Relaxed structures: TaCo2B

In TaCo2B, every Co atom was replaced by Mn or Fe. Each began in the structure of TaCo2B, and the atoms and the lattice relaxed within its symmetry.

TaCo2B (P21/c), relaxed in PBEsol:
{"group": "P2_1/c", "cell": {"a": 4.546, "b": 6.291, "c": 6.222, "beta": 110.32}, "sites": [["B", "4e", 0.4453, 0.2264, 0.1128], ["Co", "4e", 0.279, 0.0569, 0.3419], ["Co", "4e", 0.3007, 0.0546, 0.8025], ["Ta", "4e", 0.1233, 0.7349, 0.5308]]}

TaCo2B (P21/c), relaxed in HSE06:
{"group": "P2_1/c", "cell": {"a": 4.57, "b": 6.4, "c": 6.104, "beta": 110.53}, "sites": [["B", "4e", 0.4344, 0.2186, 0.1121], ["Co", "4e", 0.2686, 0.0598, 0.3503], ["Co", "4e", 0.3166, 0.0489, 0.793], ["Ta", "4e", 0.1316, 0.7322, 0.5294]]}

TaFe2B (Cmcm), spin-polarized, relaxed in PBEsol:
{"group": "Cmcm", "cell": {"a": 3.068, "b": 8.628, "c": 6.453}, "sites": [["B", "4c", 0, 0.2304, 0.25], ["Fe", "8f", 0, 0.3517, 0.5555], ["Ta", "4c", 0, 0.0562, 0.75]]}

TaFe2B (started in Cmcm), spin-polarized, relaxed in HSE06 (doubtful):
{"group": "P2_1/m", "cell": {"a": 3.129, "b": 6.854, "c": 4.595, "beta": 109.86}, "sites": [["B", "2e", 0.2403, 0.25, 0.4802], ["Fe", "4f", 0.3464, 0.5572, 0.6931], ["Ta", "2e", 0.049, 0.75, 0.0972]]}
